Relaxed surfaces of SiMn2Co (F-43m)

Miller indices refer to the conventional cell with roughly a = 5.6 Å. A slab's termination, or an adsorbate's site, needn't be the most stable one. Unless it was free, the lattice is the bulk crystal's, which may come from another functional.

A (110) slab with H added as an adsorbate (Co10HMn20Si10, net moment 19.9 μB), relaxed in RPBE with the first 24 atoms held:
41
Lattice="4.0067 5.6663 0 -4.0067 5.6663 0 0 0 22.2934" pbc="T T F"
Mn 0 2.839 5.786
Si 0 5.545 5.847
Mn -2.003 7.032 5.832
Mn 2.003 7.032 5.832
Mn 0 8.506 5.786
Si 0 11.212 5.847
Co -2.003 4.305 5.983
Co 2.003 4.305 5.983
Co 0 1.435 7.879
Si -2.003 2.863 7.891
Si 2.003 2.863 7.891
Mn 0 4.243 7.916
Mn -2.003 5.697 7.902
Mn 2.003 5.697 7.902
Co 0 7.102 7.879
Mn 0 9.909 7.916
Si 0 0.02 9.897
Mn 0 2.84 9.897
Co -2.003 4.259 9.897
Co 2.003 4.259 9.897
Si 0 5.687 9.897
Mn -2.003 7.123 9.897
Mn 2.003 7.123 9.897
Mn 0 8.506 9.897
Co -0.009 1.441 11.918
Si -2.006 2.873 11.909
Si 2 2.858 11.871
Mn -0.001 4.247 11.871
Mn -2.007 5.695 11.892
Mn 2 5.704 11.904
Co 0.003 7.108 11.918
Mn -0.005 9.913 11.871
Co 1.999 4.245 13.787
Co -2.008 4.322 13.822
Si 0.01 5.547 13.923
Mn -2.007 7.031 13.929
Si -0.017 11.215 13.921
Mn 1.999 7.047 13.984
Mn -0.01 2.831 14.051
Mn 0.001 8.498 14.053
H 2.024 2.963 14.903

A (110) slab with N added as an adsorbate (Co10Mn20NSi10, net moment 19.5 μB), relaxed in RPBE with the first 24 atoms held:
41
Lattice="4.0067 5.6663 0 -4.0067 5.6663 0 0 0 22.2934" pbc="T T F"
Mn 0 2.839 5.786
Si 0 5.545 5.847
Mn -2.003 7.032 5.832
Mn 2.003 7.032 5.832
Mn 0 8.506 5.786
Si 0 11.212 5.847
Co -2.003 4.305 5.983
Co 2.003 4.305 5.983
Co 0 1.435 7.879
Si -2.003 2.863 7.891
Si 2.003 2.863 7.891
Mn 0 4.243 7.916
Mn -2.003 5.697 7.902
Mn 2.003 5.697 7.902
Co 0 7.102 7.879
Mn 0 9.909 7.916
Si 0 0.02 9.897
Mn 0 2.84 9.897
Co -2.003 4.259 9.897
Co 2.003 4.259 9.897
Si 0 5.687 9.897
Mn -2.003 7.123 9.897
Mn 2.003 7.123 9.897
Mn 0 8.506 9.897
Co 0 1.446 11.876
Si -1.991 2.829 11.909
Si 1.991 2.829 11.909
Mn 0 4.256 11.85
Mn -2.014 5.695 11.888
Mn 2.014 5.695 11.888
Co 0 7.096 11.934
Mn 0 9.913 11.915
Co -2.002 4.237 13.774
Co 2.002 4.237 13.774
Si 0 5.553 13.912
Mn 0 2.976 13.976
Mn -2.151 6.935 13.998
Mn 2.151 6.935 13.998
Mn 0 8.34 14.101
Si 0 10.835 14.243
N 0 1.229 14.741

A (110) slab with N added as an adsorbate (Co10Mn20NSi10, net moment 19.4 μB), relaxed in RPBE with the first 24 atoms held:
41
Lattice="4.0067 5.6663 0 -4.0067 5.6663 0 0 0 22.2934" pbc="T T F"
Mn 0 2.839 5.786
Si 0 5.545 5.847
Mn -2.003 7.032 5.832
Mn 2.003 7.032 5.832
Mn 0 8.506 5.786
Si 0 11.212 5.847
Co -2.003 4.305 5.983
Co 2.003 4.305 5.983
Co 0 1.435 7.879
Si -2.003 2.863 7.891
Si 2.003 2.863 7.891
Mn 0 4.243 7.916
Mn -2.003 5.697 7.902
Mn 2.003 5.697 7.902
Co 0 7.102 7.879
Mn 0 9.909 7.916
Si 0 0.02 9.897
Mn 0 2.84 9.897
Co -2.003 4.259 9.897
Co 2.003 4.259 9.897
Si 0 5.687 9.897
Mn -2.003 7.123 9.897
Mn 2.003 7.123 9.897
Mn 0 8.506 9.897
Co 0.032 1.454 11.945
Si -2.003 2.847 11.877
Si 2.004 2.86 11.856
Mn 0.028 4.232 11.89
Mn -2.004 5.667 11.886
Mn 2.004 5.747 11.896
Co -0.031 7.119 11.944
Mn -0.028 9.897 11.89
Co -2.005 4.182 13.757
Co 2.003 4.48 13.868
Si -0.032 5.543 13.923
Si 0.03 11.209 13.923
Mn -2.005 6.823 13.972
Mn 2.004 7.148 14.008
Mn 0.12 2.871 14.139
Mn -0.122 8.535 14.141
N -2.004 8.491 14.722
